Relaxed structures from a DFT study of Y on Ta's site in TaC (Fm-3m)

They can include metastable forms and reference structures, such as a clean host or a free molecule. Learned potentials proposed many of the starting structures, and made any amorphous part.

A periodic cell (C64Ta63Y), relaxed in PBEsol:
128
Lattice="0 8.8778 8.8778 8.8778 0 8.8778 8.8778 8.8778 0" pbc="T T T"
Ta 2.227 0.001 2.229
C 2.22 2.224 2.222
Ta 4.438 2.221 2.219
C 4.437 4.44 2.22
Ta 6.656 4.439 2.219
C 6.653 6.657 2.222
Ta 8.876 6.65 2.229
C 8.876 8.879 2.307
Ta 4.437 0.001 4.438
Ta 2.217 2.221 4.44
C 4.437 2.222 4.438
Ta 6.656 2.221 4.437
C 2.218 4.441 4.438
Ta 4.436 4.44 4.438
C 6.655 4.44 4.438
Ta 8.876 4.44 4.438
C 4.437 6.659 4.439
Ta 6.656 6.66 4.44
C 8.876 6.66 4.445
Ta 11.095 6.66 4.44
C 6.656 8.879 4.445
C 11.095 8.879 4.445
C 8.876 11.099 4.445
Ta 8.876 8.88 4.467
Ta 6.646 0.001 6.648
Ta 8.876 2.231 6.648
Ta 4.435 2.221 6.658
C 6.653 2.224 6.655
C 4.437 4.44 6.657
Ta 6.657 4.442 6.658
C 8.876 4.447 6.658
Ta 11.095 4.442 6.658
C 2.22 6.657 6.655
Ta 4.438 6.66 6.658
C 6.656 6.66 6.658
Ta 8.875 6.664 6.662
C 11.095 6.66 6.658
Ta 13.313 6.66 6.658
C 4.443 8.879 6.658
Ta 6.66 8.879 6.662
C 8.876 8.879 6.675
Ta 11.091 8.879 6.662
C 13.308 8.879 6.658
C 6.656 11.099 6.658
Ta 8.876 11.095 6.662
C 11.095 11.098 6.658
C 8.876 13.312 6.658
Ta 11.095 13.316 6.658
Y 8.876 0.001 8.877
Ta 6.646 2.231 8.877
Ta 11.105 2.231 8.877
C 8.876 2.309 8.877
Ta 4.437 4.44 8.877
C 6.656 4.447 8.877
C 11.095 4.447 8.877
Ta 13.315 4.44 8.877
Ta 8.876 4.469 8.877
Ta 2.227 6.65 8.877
C 4.443 6.66 8.877
Ta 6.66 6.664 8.877
C 8.876 6.677 8.877
Ta 11.091 6.664 8.877
C 13.308 6.66 8.877
Ta 15.524 6.65 8.877
C 2.305 8.879 8.877
Ta 4.466 8.879 8.878
C 6.673 8.879 8.877
Ta 8.876 8.879 8.877
C 11.078 8.879 8.877
Ta 13.286 8.88 8.878
C 15.446 8.879 8.877
C 4.443 11.099 8.877
Ta 6.66 11.095 8.877
C 8.876 11.082 8.877
Ta 11.091 11.095 8.877
C 13.308 11.099 8.877
C 6.656 13.312 8.877
Ta 8.876 13.289 8.877
C 11.095 13.312 8.877
C 8.876 15.45 8.877
Ta 8.876 2.231 11.106
Ta 6.656 4.442 11.097
C 8.876 4.447 11.097
Ta 11.096 4.442 11.097
Ta 4.438 6.66 11.097
C 6.656 6.66 11.097
Ta 8.876 6.664 11.093
C 11.095 6.66 11.097
Ta 13.313 6.66 11.097
C 4.443 8.879 11.097
Ta 6.661 8.879 11.093
C 8.876 8.879 11.079
Ta 11.091 8.879 11.093
C 13.308 8.879 11.096
Ta 15.525 8.879 11.106
C 6.656 11.099 11.097
Ta 8.875 11.095 11.093
C 11.095 11.099 11.096
Ta 13.313 11.099 11.097
C 15.531 11.102 11.1
C 8.876 13.312 11.097
Ta 11.096 13.317 11.097
C 13.315 13.318 11.098
C 11.098 15.535 11.1
Ta 8.876 4.44 13.316
Ta 6.656 6.66 13.315
C 8.876 6.66 13.31
Ta 11.096 6.66 13.315
C 6.656 8.879 13.31
Ta 8.876 8.88 13.288
C 11.095 8.879 13.31
Ta 13.314 8.879 13.316
C 8.876 11.099 13.31
Ta 11.095 11.099 13.314
C 13.315 11.1 13.316
Ta 15.534 11.099 13.318
C 11.096 13.318 13.316
Ta 13.315 13.318 13.316
C 15.533 13.318 13.316
C 13.314 15.537 13.316
C 8.876 8.879 15.448
Ta 8.876 6.65 15.526
Ta 11.105 8.879 15.526
C 11.098 11.102 15.533
Ta 13.316 11.099 15.536
C 13.314 13.318 15.535
Ta 15.534 13.317 15.535
C 15.531 15.535 15.533
